Relaxed point defects in CdZn2As2 (P42/nmc)

Each is one defect in a periodic cell, named by the atoms that it adds and removes. Nearby atoms may have rearranged, and its site needn't be the most stable one. Unless it was free, the lattice is the bulk crystal's, which may come from another functional.

One interstitial Cd atom (As32Cd17Zn32, charge +2), relaxed in r2SCAN:
81
Lattice="-8.5708 -8.5708 0 8.5708 -8.5708 0 0 -8.5708 12.0599" pbc="T T T"
As -2.275 -10.82 0.024
As 6.272 -10.804 0.005
Cd 0.001 -6.845 1.229
Cd -0.102 -15.199 1.321
Cd 0.033 -10.496 1.265
Zn 4.278 -6.562 1.347
Cd -0.031 -2.141 1.341
Zn 4.29 -10.395 1.41
Cd -6.367 -8.535 1.426
Zn -4.193 -10.541 1.522
Zn -4.188 -6.43 1.465
Zn -2.166 -12.878 1.836
Zn 2.053 -12.814 1.762
Zn 2.044 -4.42 1.819
Zn -2.171 -4.279 1.832
As -4.36 -12.764 2.909
As 4.209 -12.75 2.903
As 4.337 -8.46 2.92
As -4.175 -8.465 3.039
As -0.04 -12.925 3.09
As 0.091 -8.644 3.142
As -0.062 -4.413 3.104
As 0.084 -17.232 3.16
Zn -2.174 -17.11 4.243
Zn 2.26 -8.541 4.242
Zn -2.027 -8.571 4.344
Zn 2.257 -17.12 4.455
Zn 0.011 -19.657 4.646
Zn -0.041 -10.987 4.62
Zn 0.016 -14.811 4.692
Zn -0.056 -6.338 4.677
Cd -4.335 -14.593 4.812
Cd 4.227 -14.559 4.811
Cd -4.337 -10.943 4.816
Cd 4.254 -10.915 4.799
As -1.984 -19.123 5.985
As -2.045 -15.184 6.021
As -2.023 -10.586 6.034
As 1.947 -10.594 6.021
As 1.947 -19.171 6.076
As 2.001 -15.174 6.126
As -2.092 -6.597 6.07
As 1.985 -6.622 6.066
Cd -6.107 -12.872 7.294
Cd -2.503 -12.865 7.268
Cd 2.478 -12.814 7.297
Cd 6.067 -12.803 7.259
Zn 2.377 -8.614 7.447
Zn -2.319 -17.157 7.473
Zn -2.44 -8.593 7.481
Zn 2.29 -17.173 7.569
Zn -0.075 -6.129 7.724
Zn -0.051 -19.047 7.837
Zn -0.06 -14.711 7.76
Zn -0.064 -10.474 7.799
As -0.05 -16.856 8.927
As -0.09 -8.281 8.861
As -0.015 -21.182 9.036
As -4.254 -17.357 9.011
As 4.247 -17.361 9.049
As -0.022 -12.59 9.03
As -4.284 -13.104 9.186
As 4.294 -13.083 9.187
Zn -4.181 -19.465 10.28
Zn 4.365 -19.475 10.257
Zn -4.192 -15.254 10.337
Zn 4.317 -15.256 10.301
Zn 1.977 -21.303 10.496
Cd -6.664 -17.176 10.499
Zn 1.95 -12.895 10.471
Zn -1.891 -21.357 10.611
Zn -1.901 -12.783 10.611
Cd 1.804 -17.144 10.795
Cd -1.795 -17.125 10.867
Cd 6.839 -17.115 10.87
As 2.301 -23.363 12.02
As -2.29 -23.34 12.005
As -6.241 -19.421 12.044
As 2.32 -19.4 12.05
As -2.235 -14.773 12.033
As 2.252 -14.782 12.007

One interstitial Zn atom (As32Cd16Zn33, charge +2), relaxed in r2SCAN:
81
Lattice="-8.5708 -8.5708 0 8.5708 -8.5708 0 0 -8.5708 12.0599" pbc="T T T"
As -2.267 -10.904 0.011
As 6.339 -10.788 0.053
Cd 0.087 -6.936 1.169
Cd 0.211 -15.319 1.278
Cd 0.031 -10.52 1.272
Zn -4.226 -6.61 1.265
Zn -4.274 -10.427 1.397
Zn 6.42 -8.569 1.449
Zn 4.273 -6.478 1.371
Cd 0.13 -2.184 1.364
Zn 4.257 -10.52 1.46
Zn 2.125 -12.915 1.743
Zn -2.061 -12.907 1.755
Zn -2.075 -4.507 1.827
Zn 2.117 -4.487 1.824
As -4.257 -12.759 2.835
As 4.307 -12.756 2.834
As -4.255 -8.463 2.891
As 4.319 -8.455 2.937
As -0.043 -17.26 3.077
As 0.027 -12.969 3.055
As 0.056 -8.656 3.144
As 0.02 -4.453 3.101
Zn 2.234 -17.103 4.217
Zn -2.166 -8.509 4.193
Zn 2.199 -8.572 4.324
Zn -2.161 -17.094 4.371
Zn 0.016 -19.681 4.629
Zn 0.037 -11.012 4.577
Zn -0.017 -14.821 4.684
Cd 4.249 -14.579 4.743
Cd -4.277 -10.933 4.744
Zn 0.013 -6.364 4.695
Cd -4.286 -14.526 4.78
Cd 4.323 -10.964 4.752
As 1.998 -19.162 5.981
As -1.942 -19.126 6
As 2.025 -15.231 6.034
As 2.031 -10.625 6.003
As -1.955 -10.546 5.962
As -2.06 -6.577 6.03
As -2.038 -15.142 6.064
As 2.074 -6.643 6.069
Cd -2.487 -12.772 7.243
Cd 6.074 -12.819 7.237
Cd 2.514 -12.894 7.281
Cd -6.074 -12.84 7.296
Zn -2.393 -8.573 7.425
Zn 2.308 -17.204 7.493
Zn -2.332 -17.146 7.496
Zn 2.406 -8.641 7.498
Zn -0.005 -10.475 7.75
Zn -0.048 -6.126 7.706
Zn -0.024 -19.047 7.82
Zn -0.02 -14.71 7.757
As 0.068 -8.279 8.814
As 0.028 -16.856 8.894
As 0.044 -21.185 9.015
As -4.234 -17.363 9.036
As 4.278 -17.362 9.011
As 0.066 -12.581 8.998
As -4.214 -13.057 9.202
As 4.353 -13.097 9.197
Zn -4.258 -19.47 10.278
Zn 4.33 -19.444 10.326
Zn 4.349 -15.257 10.317
Zn -4.191 -15.246 10.281
Zn -1.893 -21.39 10.544
Cd 6.754 -17.234 10.543
Zn -1.851 -12.861 10.512
Zn 1.982 -21.303 10.557
Zn 1.978 -12.709 10.577
Cd -1.752 -17.224 10.797
Cd -6.79 -17.095 10.789
Cd 1.862 -17.107 10.773
As -6.232 -14.738 11.937
As -6.239 -19.31 12.024
As 2.313 -19.339 12.047
As -2.157 -14.815 11.983
As 2.29 -14.744 11.956
As 6.376 -14.943 12.053

As in place of one Cd atom (As33Cd15Zn32, charge +1), relaxed in r2SCAN:
80
Lattice="-8.5708 -8.5708 0 8.5708 -8.5708 0 0 -8.5708 12.0599" pbc="T T T"
As 2.274 -10.863 0.037
As -2.304 -6.331 0.005
As 2.412 -6.314 0.045
As -1.978 -14.966 0.089
Cd -0.022 -1.826 1.128
Cd -0.049 -10.261 1.19
Cd 0.034 -6.763 1.257
Zn -4.252 -10.429 1.405
Zn 4.334 -10.413 1.394
Zn -4.359 -6.584 1.426
Zn 4.49 -6.63 1.431
As 0.124 -15.12 1.479
Zn -2.132 -4.238 1.691
Zn 2.092 -4.219 1.747
Zn -2.104 -12.708 1.835
Zn 2.068 -12.475 2.007
As -4.31 -12.871 2.845
As 4.29 -12.856 2.858
As -0.004 -17.157 2.995
As -4.275 -8.538 2.966
As 4.329 -8.548 2.976
As -0.029 -4.347 2.968
As -0.05 -12.72 3.174
As 0.024 -8.588 3.198
Zn 2.159 -17.087 4.194
Zn -2.13 -17.011 4.216
Zn -2.191 -8.486 4.252
Zn 2.236 -8.527 4.26
Zn 0.014 -19.646 4.561
Zn -0.026 -6.228 4.578
Cd -4.251 -10.994 4.721
Zn -0.018 -10.787 4.686
Cd -4.307 -14.571 4.84
Cd 4.267 -14.586 4.825
Zn -0.015 -14.532 4.802
Cd 4.326 -10.999 4.753
As 1.991 -19.203 5.937
As -1.932 -19.091 5.955
As 2.004 -15.191 6.03
As 2.052 -10.618 6.042
As -2.018 -6.567 6.038
As 1.984 -6.606 6.017
As -2.033 -15.137 6.077
As -2.038 -10.577 6.094
Cd 6.153 -12.796 7.247
Cd -6.1 -12.874 7.29
Cd 2.517 -12.891 7.336
Zn 2.302 -17.231 7.415
Cd -2.509 -12.831 7.379
Zn 2.371 -8.611 7.428
Zn -2.328 -17.167 7.47
Zn -2.409 -8.567 7.453
Zn 0.034 -19.279 7.76
Zn 0.011 -14.917 7.83
Zn 0.023 -10.751 7.769
Zn 0.004 -6.355 7.774
As -0.011 -8.554 8.829
As 0.017 -17.108 8.899
As 0.036 -21.387 9.047
As -4.269 -17.34 8.981
As 4.225 -17.322 8.978
As 0.049 -12.824 9.099
As 4.414 -13.026 9.215
As -4.358 -13.022 9.258
Zn 3.97 -15.212 10.112
Zn -4.32 -19.411 10.294
Zn 4.231 -19.39 10.308
Zn -4.246 -15.246 10.258
Zn -1.931 -12.934 10.606
Zn -1.832 -21.536 10.658
Zn 1.851 -21.47 10.721
Cd -6.784 -17.177 10.725
Cd -1.866 -17.178 10.744
Cd 6.727 -17.161 10.709
Zn 1.965 -12.891 10.672
Cd 1.753 -17.149 10.86
As -2.285 -19.486 12.021
As -2.311 -10.884 11.983
As 2.179 -23.525 12.052
As -6.251 -19.422 12.05

As in place of one Zn atom (As33Cd16Zn31, charge +1), loosely relaxed in r2SCAN:
80
Lattice="-8.5708 -8.5708 0 8.5708 -8.5708 0 0 -8.5708 12.0599" pbc="T T T"
As 6.258 -10.805 0.007
As -6.25 -10.72 0.013
Cd 0.026 -15.474 1.119
Cd 0.019 -6.811 1.203
Cd 0.014 -10.472 1.26
Cd 0.019 -2.057 1.267
Zn 4.264 -10.455 1.399
Zn -4.243 -10.448 1.401
Zn -4.282 -6.616 1.4
Zn 4.312 -6.623 1.39
Zn -2.066 -12.824 1.74
Zn 2.137 -12.82 1.731
Zn -2.093 -4.301 1.776
Zn 2.147 -4.339 1.836
As -4.233 -12.777 2.885
As 4.3 -12.777 2.873
As 4.251 -8.536 2.946
As 0.05 -12.76 3.03
As -4.256 -8.538 2.954
As 0.015 -17.201 3.129
As -0.005 -8.597 3.13
As 0.015 -4.364 3.061
Zn -2.216 -17.499 4.1
Zn 2.234 -17.429 4.196
Zn 2.169 -8.659 4.257
Zn -2.177 -8.631 4.25
As -0.064 -14.979 4.585
Zn -0.031 -6.375 4.566
Zn -0.015 -19.719 4.703
Cd -4.238 -14.718 4.708
Cd 4.182 -14.706 4.689
Zn -0.014 -10.96 4.655
Cd -4.245 -11.078 4.875
Cd 4.219 -11.113 4.885
As -2.008 -19.152 6.043
As 1.983 -19.18 6.043
As -2.075 -6.573 5.989
As 2.028 -6.614 5.992
As 1.953 -15.196 6.092
As 1.96 -10.574 6.08
As -1.973 -10.518 6.087
As -2.026 -15.137 6.18
Cd -6.095 -12.912 7.271
Cd 2.348 -12.867 7.332
Cd 6.06 -12.883 7.277
Cd -2.409 -12.78 7.365
Zn -2.32 -17.193 7.542
Zn 2.278 -17.209 7.533
Zn 2.375 -8.55 7.47
Zn -2.376 -8.494 7.487
Zn -0.025 -6.154 7.674
Zn -0.02 -19.063 7.839
Zn -0.044 -14.672 7.908
Zn -0.003 -10.466 7.888
As 0.007 -16.866 8.936
As -0.001 -8.262 8.904
As 0.002 -21.206 9.008
As -4.276 -17.304 9.033
As 4.263 -17.269 9.015
As -4.29 -13.016 9.171
As 4.248 -13.043 9.159
As 0.013 -12.566 9.158
Zn -4.269 -19.426 10.26
Zn 4.287 -19.396 10.252
Zn -4.253 -15.177 10.308
Zn 4.303 -15.179 10.311
Zn -1.925 -21.388 10.557
Zn 1.913 -21.347 10.575
Zn -1.965 -12.789 10.633
Zn 1.96 -12.731 10.678
Cd -6.723 -17.081 10.765
Cd 1.846 -17.078 10.83
Cd 6.758 -17.124 10.787
Cd -1.785 -17.118 10.851
As -2.26 -23.359 12.036
As 2.29 -23.317 12.032
As -2.292 -19.404 12.008
As 2.298 -19.366 12.008
As -2.274 -14.795 12.05
As 2.294 -14.753 12.058

Cd in place of one As atom (As31Cd17Zn32, charge +1), relaxed in r2SCAN:
80
Lattice="-8.5708 -8.5708 0 8.5708 -8.5708 0 0 -8.5708 12.0599" pbc="T T T"
As -2.292 -10.89 0
As -6.339 -10.754 0.04
As -2.253 -2.304 0
Cd 2.493 -14.649 0.132
As 2.167 -10.683 0.078
Cd 0.076 -15.081 1.34
Zn 4.294 -10.481 1.345
Zn -3.756 -6.843 1.323
Zn 4.38 -6.658 1.335
Cd -0.03 -1.728 1.34
Zn -4.301 -10.485 1.402
Cd -0.125 -10.308 1.406
Cd 0.217 -6.879 1.453
Zn -2.209 -12.871 1.745
Zn -2.163 -4.385 1.666
Zn 1.672 -12.69 1.765
Zn 1.925 -4.28 1.756
As 4.053 -13.037 2.481
As -4.428 -12.877 2.762
As 4.32 -8.57 2.921
As -4.21 -8.587 2.988
As -0.144 -4.312 3.072
As 0.033 -17.019 3.181
As -0.255 -12.771 3.243
As 0.013 -8.613 3.393
Zn -2.183 -17.071 4.247
Zn 2.23 -17.097 4.241
Zn 2.287 -8.576 4.295
Zn -2.219 -8.555 4.432
Cd 4.26 -11.144 4.46
Zn 0.008 -19.542 4.615
Cd 4.217 -14.559 4.644
Zn -0.073 -14.754 4.718
Cd -4.208 -11.082 4.668
Zn -0.071 -6.193 4.698
Cd -4.332 -14.558 4.757
Zn -0.081 -10.914 4.833
As -2.087 -19.157 5.881
As 2.072 -19.224 5.962
As 2.022 -15.177 6.027
As 2.099 -10.652 5.981
As 2.006 -6.601 6.04
As -2.12 -15.08 6.096
As -2.129 -6.508 6.067
As -2.109 -10.609 6.229
Cd -6.017 -12.896 7.33
Cd 2.523 -12.898 7.29
Cd 5.964 -12.769 7.299
Zn -2.406 -17.171 7.351
Zn 2.394 -17.223 7.412
Zn 2.43 -8.634 7.412
Zn -2.443 -8.519 7.499
Zn -0.033 -19.272 7.6
Cd -2.593 -12.869 7.55
Zn 0.002 -14.841 7.718
Zn -0.026 -6.304 7.725
Zn 0.056 -10.658 7.76
As 0.012 -17.08 8.702
As 0.097 -8.462 8.851
As -0.065 -21.321 8.977
As -4.219 -17.325 9.004
As 0.036 -12.754 9.03
As 4.245 -17.271 9.079
As 4.243 -13.019 9.277
As -4.458 -13.117 9.504
Zn -4.282 -19.395 10.316
Zn 4.365 -19.374 10.324
Zn 4.341 -15.19 10.381
Zn 1.817 -20.951 10.462
Zn -1.925 -21.47 10.611
Cd -1.715 -17.301 10.65
Zn -4.14 -15.412 10.609
Cd -6.56 -17.071 10.708
Cd 1.742 -17.022 10.698
Zn -1.825 -12.866 10.65
Zn 1.908 -12.775 10.668
Cd 6.896 -17.191 10.769
As -2.178 -23.481 12.009
As -1.85 -14.958 11.955
As 2.318 -14.812 12.056

Cd in place of one As atom (As31Cd17Zn32, charge +3), loosely relaxed in r2SCAN:
80
Lattice="-8.5708 -8.5708 0 8.5708 -8.5708 0 0 -8.5708 12.0599" pbc="T T T"
As -2.299 -14.826 0.025
Cd 2.407 -14.727 0.009
As 2.269 -6.336 0.029
As 2.263 -10.886 0.078
Cd 0.091 -1.667 1.219
Zn 4.352 -10.415 1.327
Cd -0.046 -10.305 1.266
Cd -0.034 -6.764 1.287
Cd -0.061 -15.123 1.417
Zn -4.254 -10.489 1.431
Zn 4.277 -6.648 1.464
Zn -2.222 -12.752 1.735
Zn -2.184 -4.043 1.744
Zn 1.995 -4.253 1.764
Zn 1.906 -12.687 1.898
Zn -3.76 -6.658 1.867
As -4.395 -12.883 2.824
As 4.159 -12.936 2.777
As 4.312 -8.622 2.967
As -0.111 -4.262 3.015
As -0.187 -12.825 3.122
As -4.239 -8.667 3.068
As 0.071 -17.073 3.176
As 0.002 -8.574 3.223
Zn -2.153 -17.122 4.216
Zn 2.215 -8.537 4.231
Zn 2.229 -17.103 4.311
Zn -2.164 -8.589 4.368
Zn -0.003 -19.497 4.571
Zn -0.064 -10.856 4.636
Zn -0.049 -6.16 4.576
Zn -0.039 -14.735 4.676
Cd 4.224 -11.046 4.734
Cd -4.271 -14.649 4.777
Cd -4.296 -11.191 4.837
Cd 4.269 -14.566 4.881
As -2.044 -19.151 5.97
As 1.975 -19.155 6.008
As 1.982 -15.125 6.045
As 1.951 -10.596 6.004
As -2.002 -6.566 6.044
As 1.977 -6.553 5.961
As -2.035 -15.161 6.064
As -2.049 -10.647 6.117
Cd -6.075 -12.876 7.227
Cd 2.443 -12.832 7.311
Cd 6.032 -12.842 7.268
Zn -2.292 -17.176 7.422
Zn 2.379 -17.159 7.424
Cd -2.453 -12.923 7.41
Zn -2.374 -8.579 7.448
Zn 2.344 -8.566 7.352
Zn -0.045 -19.433 7.7
Zn 0.036 -15.038 7.821
Zn -0.015 -10.855 7.814
Zn 0.015 -6.468 7.759
As 0.017 -17.264 8.839
As -4.291 -17.29 8.902
As 0.048 -8.639 8.867
As -0.077 -21.515 9.046
As 4.275 -17.226 9.017
As -0.014 -12.944 9.117
As 4.259 -12.96 9.211
As -4.385 -12.987 9.29
Zn -4.17 -15.237 10.198
Zn 1.892 -20.94 10.271
Zn -4.238 -19.347 10.267
Zn 4.444 -19.309 10.291
Zn 4.293 -15.132 10.312
Cd -6.564 -17.204 10.631
Zn -1.949 -21.421 10.657
Cd -1.763 -17.137 10.741
Zn 1.934 -12.897 10.662
Zn -1.887 -12.814 10.701
Cd 1.819 -17.155 10.759
Cd 6.844 -17.012 10.757
As -2.284 -19.39 12.029
As -2.336 -14.871 11.995
As -2.203 -10.765 12.028
As -6.238 -19.421 12.055

Cd in place of one As atom (As31Cd17Zn32, charge -1), loosely relaxed in r2SCAN:
80
Lattice="-8.5708 -8.5708 0 8.5708 -8.5708 0 0 -8.5708 12.0599" pbc="T T T"
As -2.22 -10.715 0.027
As -6.249 -6.277 0.024
As 2.302 -2.337 0.026
As 2.208 -6.376 0.153
Cd -0.029 -1.409 0.933
Cd 0.004 -15.684 1.006
Cd 0.086 -10.46 1.321
Zn -4.253 -10.439 1.416
Zn 4.264 -10.405 1.352
Cd -0.128 -6.751 1.353
Zn -4.197 -6.621 1.408
Zn 4.313 -6.623 1.487
Zn -2.068 -4.111 1.681
Zn -2.068 -12.867 1.796
Zn 2.084 -12.889 1.773
Zn 2.062 -4.177 1.868
As 4.31 -12.845 2.809
As -4.272 -12.839 2.867
As 4.253 -8.606 3.011
As -4.221 -8.531 2.994
As 0.014 -12.911 3.096
As -0.053 -4.247 3.08
As -0.019 -8.616 3.189
Cd -0.01 -17.192 3.346
Zn 2.312 -16.605 4.269
Zn -2.163 -8.7 4.316
Zn 2.156 -8.455 4.256
Zn -2.319 -17.733 4.369
Zn 0.336 -14.845 4.634
Zn 0.053 -6.189 4.591
Zn -0.41 -19.485 4.651
Cd -4.092 -14.693 4.749
Zn -0.112 -11.008 4.658
Cd 4.499 -14.57 4.773
Cd 4.105 -11.137 4.791
Cd -4.443 -10.992 4.757
As 1.809 -18.917 5.827
As -1.813 -15.441 5.883
As 1.891 -10.433 6.03
As 2.113 -6.426 5.989
As -2.12 -10.762 6.088
As -1.892 -6.763 6.057
As 2.258 -14.835 6.219
As 6.322 -10.922 6.331
Cd -2.412 -13.168 7.215
Cd -6.121 -12.593 7.161
Zn 2.391 -17.03 7.366
Zn 2.425 -8.434 7.407
Zn -2.335 -17.306 7.487
Cd 6.016 -13.242 7.516
Cd 2.562 -12.527 7.469
Zn -2.369 -8.737 7.512
Zn 0.033 -19.323 7.709
Zn 0.084 -14.908 7.705
Zn -0.05 -10.726 7.817
Zn 0.124 -6.354 7.781
As 0.03 -17.111 8.808
As 0.024 -8.531 8.904
As -4.292 -17.22 9.043
As 4.232 -17.24 9.031
As 0.018 -21.39 9.07
As -4.311 -12.979 9.058
As 0.009 -12.843 9.079
As 4.243 -13 9.405
Zn 4.301 -19.397 10.2
Zn -4.339 -15.087 10.309
Zn -4.253 -19.317 10.382
Zn 4.181 -15.199 10.465
Zn -1.999 -12.78 10.518
Zn 1.963 -21.481 10.592
Zn -1.941 -21.291 10.639
Cd 6.683 -17.025 10.711
Zn 1.869 -12.988 10.745
Cd -6.661 -17.169 10.759
Cd 1.748 -17.18 10.814
Cd -1.747 -17.041 10.758
As 2.306 -19.47 12.02
As 6.233 -19.362 11.964
As -2.281 -14.76 11.985
As -2.297 -23.309 12.054

Cd in place of one As atom (As31Cd17Zn32, charge -3), relaxed in r2SCAN:
80
Lattice="-8.5708 -8.5708 0 8.5708 -8.5708 0 0 -8.5708 12.0599" pbc="T T T"
As 2.273 -10.837 0.024
As 2.253 -6.239 0.05
As -6.228 -10.857 0.117
As 2.299 -14.778 0.155
Cd -0.296 -1.612 1.215
Cd -0.301 -15.539 1.27
Cd -0.035 -10.498 1.262
Cd -0.052 -6.724 1.276
Zn 4.255 -10.469 1.391
Zn 4.251 -6.542 1.424
Zn -4.195 -10.432 1.488
Zn -4.2 -6.593 1.505
Zn -2.238 -4.284 1.735
Zn -2.254 -12.757 1.788
Zn 1.939 -12.896 1.903
Zn 1.917 -4.133 1.863
As -4.432 -12.831 2.946
As 4.169 -12.785 2.948
As 4.488 -8.53 2.89
As -3.823 -8.533 3.02
Cd 0.891 -17.186 3.059
As -0.191 -12.794 3.135
As 0.323 -8.623 3.082
As -0.187 -4.403 3.104
Zn -1.692 -17.174 3.431
Zn -0.311 -19.335 4.235
Zn -0.238 -15.028 4.242
Zn -1.778 -8.62 4.299
Zn 2.425 -8.585 4.275
Zn 2.853 -17.187 4.548
Zn -0.024 -6.32 4.625
Zn -0.037 -10.911 4.671
Cd -4.178 -14.737 4.801
Cd 4.394 -10.86 4.79
Cd 4.29 -14.581 4.889
Cd -4.281 -11.099 4.935
As 1.802 -19.224 5.82
As 1.837 -15.132 5.833
As 2.003 -10.569 6.029
As 2.013 -6.642 6.017
As -1.932 -19.178 6.138
As -1.928 -15.234 6.094
As -2.01 -6.686 6.117
As -2.004 -10.542 6.158
Cd 2.532 -12.906 7.162
Cd -6.054 -12.835 7.158
Zn 2.222 -17.165 7.306
Cd -2.333 -12.935 7.264
Cd 6.223 -12.88 7.288
Zn -2.547 -17.193 7.444
Zn 2.263 -8.592 7.538
Zn -2.378 -8.592 7.661
Zn 0.103 -19.168 7.815
Zn 0.078 -14.823 7.765
Zn 0.033 -6.265 7.811
Zn 0.051 -10.605 7.887
As 4.104 -17.284 8.94
As 0.023 -16.982 8.929
As -0.016 -8.418 9.008
As 0.119 -21.285 9.096
As -4.404 -17.291 9.1
As -4.277 -13.054 9.1
As 4.298 -13.029 9.115
As 0.11 -12.73 9.107
Zn 4.155 -19.416 10.16
Zn -4.447 -19.441 10.317
Zn 4.165 -15.192 10.252
Zn -4.484 -15.168 10.372
Zn -1.951 -21.33 10.486
Zn -1.949 -12.928 10.484
Zn 2.02 -21.43 10.678
Cd -1.915 -17.123 10.692
Zn 2.015 -12.829 10.678
Cd 1.781 -17.119 10.86
Cd 6.804 -17.114 11.048
Cd -7.198 -17.116 11.344
As 6.153 -14.688 11.94
As -2.447 -10.966 11.905
As -2.288 -19.397 11.993
As -2.283 -14.841 11.996

Cd in place of one As atom (As31Cd17Zn32, charge +2, atomic moments summing to 0.6 μB), loosely relaxed in r2SCAN:
80
Lattice="-8.5708 -8.5708 0 8.5708 -8.5708 0 0 -8.5708 12.0599" pbc="T T T"
As -2.283 -14.822 0.049
Cd 2.389 -14.75 0.018
As 2.273 -6.336 0.025
As 2.261 -10.871 0.064
Cd 0.093 -1.629 1.201
Zn 4.336 -10.448 1.334
Cd -0.027 -10.327 1.305
Cd -0.022 -6.784 1.285
Cd -0.009 -15.043 1.429
Zn -4.263 -10.477 1.392
Zn 4.281 -6.659 1.456
Zn 1.981 -4.266 1.728
Zn -2.201 -4.072 1.749
Zn 1.812 -12.783 1.821
Zn -2.229 -12.737 1.787
Zn -3.749 -6.657 1.826
As 4.105 -12.941 2.736
As -4.42 -12.88 2.822
As -4.245 -8.66 3.045
As 4.304 -8.628 2.964
As -0.111 -4.263 3.004
As 0.058 -17.05 3.169
As -0.207 -12.744 3.188
As -0.001 -8.562 3.238
Zn -2.154 -17.128 4.205
Zn 2.215 -8.546 4.246
Zn 2.223 -17.097 4.298
Zn -2.175 -8.597 4.369
Zn 0.006 -19.503 4.556
Zn -0.022 -14.72 4.649
Zn -0.04 -6.151 4.582
Cd 4.211 -11.078 4.707
Zn -0.088 -10.824 4.712
Cd -4.271 -14.655 4.765
Cd -4.304 -11.175 4.818
Cd 4.272 -14.555 4.853
As -2.035 -19.19 5.923
As 1.977 -19.142 6.014
As -2.017 -15.151 6.037
As 1.99 -15.121 6.039
As 1.972 -10.575 6.026
As -2.007 -6.567 6.041
As 1.987 -6.552 5.979
As -2.087 -10.613 6.157
Cd -6.051 -12.863 7.232
Cd 2.443 -12.83 7.318
Cd 6.032 -12.848 7.279
Zn -2.286 -17.202 7.35
Zn 2.368 -17.144 7.442
Cd -2.482 -12.928 7.405
Zn 2.389 -8.559 7.383
Zn -2.396 -8.557 7.484
Zn -0.06 -19.443 7.684
Zn 0.016 -15.047 7.811
Zn -0.023 -10.842 7.817
Zn 0.017 -6.48 7.765
As 0.01 -17.271 8.825
As -4.21 -17.307 8.879
As 0.067 -8.644 8.885
As -0.064 -21.518 9.048
As 4.265 -17.216 9.047
As -0.007 -12.946 9.1
As 4.262 -12.975 9.222
As -4.371 -13.023 9.311
Zn 1.915 -20.937 10.272
Zn -4.227 -19.352 10.259
Zn 4.457 -19.325 10.268
Zn -4.256 -15.303 10.3
Zn 4.31 -15.132 10.361
Cd -6.497 -17.158 10.626
Zn -1.938 -21.422 10.666
Cd -1.792 -17.135 10.715
Zn 1.933 -12.895 10.661
Zn -1.887 -12.811 10.68
Cd 1.798 -17.159 10.762
Cd 6.879 -17.007 10.793
As -6.253 -19.419 12.034
As -2.265 -19.388 12.036
As -2.285 -14.861 11.994
As -2.209 -10.773 12.033

Cd in place of one As atom (As31Cd17Zn32, charge -2, atomic moments summing to 0.5 μB), loosely relaxed in r2SCAN:
80
Lattice="-8.5708 -8.5708 0 8.5708 -8.5708 0 0 -8.5708 12.0599" pbc="T T T"
As 2.275 -10.827 0.017
As 2.263 -6.23 0.024
As 2.268 -14.817 0.142
As -6.281 -10.816 0.158
Cd -0.25 -15.403 1.325
Cd -0.047 -10.482 1.255
Cd -0.037 -6.748 1.258
Cd -0.252 -1.807 1.341
Zn 4.274 -10.461 1.378
Zn 4.27 -6.555 1.395
Zn -4.228 -10.423 1.516
Zn -4.243 -6.596 1.521
Zn -2.239 -12.753 1.784
Zn -2.241 -4.335 1.787
Zn 1.961 -12.852 1.854
Zn 1.95 -4.229 1.88
As -4.406 -12.831 2.942
As 4.165 -12.779 2.943
As 4.464 -8.525 2.879
As -3.852 -8.525 3.039
Cd 0.846 -17.172 3.05
As -0.163 -12.81 3.111
As 0.32 -8.622 3.088
As -0.166 -4.425 3.121
Zn -1.717 -17.173 3.338
Zn -0.198 -19.366 4.294
Zn -0.182 -15.006 4.302
Zn -1.79 -8.614 4.299
Zn 2.416 -8.583 4.293
Zn 2.805 -17.193 4.544
Zn -0.021 -10.907 4.633
Zn -0.025 -6.347 4.639
Cd -4.206 -14.754 4.782
Cd 4.374 -10.848 4.777
Cd 4.269 -14.579 4.877
Cd -4.28 -11.1 4.925
As 1.834 -19.237 5.879
As 1.851 -15.136 5.885
As 1.997 -10.578 6.025
As 2.007 -6.647 6.03
As -1.931 -19.157 6.078
As -1.943 -15.218 6.062
As -1.99 -10.566 6.128
As -2.03 -6.659 6.117
Cd -6.053 -12.87 7.197
Cd 2.534 -12.891 7.19
Zn 2.232 -17.177 7.333
Cd -2.34 -12.937 7.276
Cd 6.21 -12.844 7.283
Zn -2.497 -17.177 7.426
Zn 2.268 -8.599 7.525
Zn -2.425 -8.611 7.587
Zn 0.056 -19.154 7.823
Zn 0.068 -14.804 7.769
Zn -0.01 -6.24 7.804
Zn 0.043 -10.6 7.878
As -0.007 -16.965 8.924
As 4.12 -17.302 8.963
As -0.035 -8.402 8.973
As 0.096 -21.27 9.094
As -4.382 -17.287 9.076
As -4.275 -13.068 9.136
As 4.298 -12.999 9.144
As 0.095 -12.714 9.113
Zn 4.166 -19.433 10.201
Zn 4.162 -15.182 10.241
Zn -4.448 -19.407 10.325
Zn -4.431 -15.183 10.377
Zn -1.953 -21.337 10.501
Zn -1.955 -12.906 10.504
Zn 1.981 -21.435 10.688
Cd -1.907 -17.123 10.727
Zn 1.984 -12.787 10.696
Cd 1.767 -17.114 10.841
Cd 6.727 -17.122 10.928
Cd -7.059 -17.125 11.13
As 6.196 -14.731 11.939
As -2.392 -10.926 11.934
As -2.319 -19.4 12.014
As -2.295 -14.83 12.025
